Relaxed surfaces of Zn3InAlSe6 (R3)

Miller indices refer to the conventional cell with roughly a = 7.0 Å, c = 19.7 Å. A slab's termination, or an adsorbate's site, needn't be the most stable one. Unless it was free, the lattice is the bulk crystal's, which may come from another functional.

A (01-12) slab (3 Al, 3 In, 18 Se and 9 Zn atoms), relaxed in r2SCAN+rVV10 with the first 14 atoms held:
33
Lattice="6.8897 0 0 0 7.6268 0 0 0 29.5297" pbc="T T F"
Se 4.711 5.629 12.178
Se 3.445 1.731 12.261
Zn 1.092 2.357 12.843
Se 0 0.494 13.836
Se 0.99 4.555 13.935
Zn 4.768 1.427 14.364
In 3.445 5.229 14.399
Se 3.445 7.438 15.75
Se 4.634 3.411 15.806
Zn 1.029 0.441 15.978
Al 0 4.152 16.072
Se 1.266 2.517 17.269
Se 0 6.245 17.352
Zn 4.537 6.872 17.934
Se 0.207 6.076 7.543
Zn 4.865 5.584 8.252
Se 3.496 3.736 8.662
Se 4.153 0.185 8.928
Zn 1.387 4.748 9.279
In 6.762 0.344 9.421
Se 0.09 2.794 10.458
Zn 4.563 3.487 10.831
Se 1.145 6.412 11.096
Al 3.343 7.249 11.077
Se 4.329 1.432 19.046
Se 3.487 5.276 19.352
In 6.823 2.018 19.493
Zn 1.044 5.792 19.582
Al 3.425 7.501 20.681
Se 1.058 0.198 20.95
Se 0.213 4.059 21.054
Zn 5.122 5.282 21.309
Se 4.493 7.036 22.661

A (11-20) slab (3 Al, 3 In, 18 Se and 9 Zn atoms), relaxed in r2SCAN+rVV10 with the first 17 atoms held:
33
Lattice="7.6268 0 0 1.4029 10.1817 0 0 0 24.7519" pbc="T T F"
Se 7.667 4.634 10.416
Zn 5.469 3.542 10.518
Zn 3.553 6.677 10.455
Se 2.008 1.415 10.615
Se 5.629 7.968 10.692
Zn 1.427 10.154 10.75
Al 2.749 1.68 12.871
Se 4.843 2.96 12.871
In 0.714 5.099 12.871
Se 2.923 6.449 12.871
Se 8.121 9.626 12.871
Zn 6.664 1.586 13.9
Se 4.555 9.725 13.86
Zn 2.357 8.633 13.963
Se 1.114 2.877 14.137
Se 6.523 6.506 14.06
Zn 4.539 5.063 14.194
Se 6.894 6.599 7.123
Zn 5.142 5.51 7.965
Se 6.151 1.438 9.311
Se 3.6 4.531 9.316
Al 7.462 6.882 9.397
Se 1.862 8.132 9.415
In 4.122 0.159 9.938
In 5.802 10.006 16.06
Al 7.44 6.648 16.323
Se 1.722 8.159 16.316
Se 6.285 1.422 16.38
Se 3.634 4.474 16.353
Zn 3.621 6.796 16.734
Zn 5.823 3.786 16.854
Se 5.642 7.921 17.507
Se 7.784 4.754 17.589

A (02-21) slab (4 Al, 4 In, 24 Se and 12 Zn atoms), relaxed in r2SCAN+rVV10 with the first 18 atoms held:
44
Lattice="6.8897 0 0 -3.4448 13.1657 0 0 0 25.5708" pbc="T T F"
Se 1.189 1.498 10.808
Al 3.445 2.284 10.767
Se 3.445 4.709 11.137
Zn 1.092 5.512 11.432
Se 0.99 7.961 11.589
In 3.445 8.762 11.757
Se 3.445 11.322 12.148
Zn 1.029 11.99 12.115
Se 4.711 1.239 12.503
Se 0 4.178 13.068
Zn 4.768 5.242 13.194
Al 0 8.416 13.716
Se 4.634 7.63 13.757
Se 0 10.841 14.086
Zn -2.353 11.644 14.381
Se 0.99 0.928 14.538
In 3.445 1.729 14.706
Zn 1.029 4.957 15.064
Se 3.329 4.916 7.098
Se 1.058 8.709 7.194
Zn 1.756 6.508 7.465
Se 3.478 11.804 8.081
Al 2.887 9.516 8.251
Se 4.471 1.837 8.606
Zn 4.316 5.807 9.022
Zn 1.431 12.658 8.958
Se -0.053 5.432 9.133
In -0.183 2.944 9.273
Se 4.524 8.287 9.427
Se -0.015 11.219 10.083
Zn -2.191 12.222 10.198
Se 3.447 4.304 15.053
Se 1.108 7.404 15.547
Se 3.506 10.358 16.1
Zn 1.314 11.366 16.273
Se 4.67 0.642 16.68
Al 0.072 1.436 16.749
Zn 4.977 4.886 16.895
Se 0.187 3.841 17.073
In -0.761 8.187 17.247
Zn -2.069 11.643 17.65
Se 4.287 6.774 18.071
Se -0.002 10.433 18.131
Se 1.125 0.555 18.597

A (10-11) slab (2 Al, 2 In, 12 Se and 6 Zn atoms), relaxed in r2SCAN+rVV10 with the first 9 atoms held:
22
Lattice="6.8897 0 0 -3.4448 6.8045 0 0 0 25.4327" pbc="T T F"
Zn 1.324 6.8 10.748
Se 3.445 5.786 11.095
Se 1.266 2.892 11.86
Zn 1.029 0.548 12.557
Se 0 6.765 12.876
In 0 4.288 13.633
Se 4.435 3.494 13.829
Zn 4.537 1.218 14.749
Se 0 0.367 14.831
Se 3.707 5.139 7.014
Se 1.004 1.809 8.193
In 3.164 3.171 8.329
Zn -2.275 6.214 8.971
Se 0.075 5.475 9.149
Al -0.062 3.207 9.826
Se 4.644 2.393 10.321
Al 3.538 4.856 15.601
Zn 1.609 1.726 15.959
Se 1.244 4.079 15.961
Se 3.507 0.644 16.93
Zn 4.174 2.713 17.578
Se -2.326 4.9 17.734
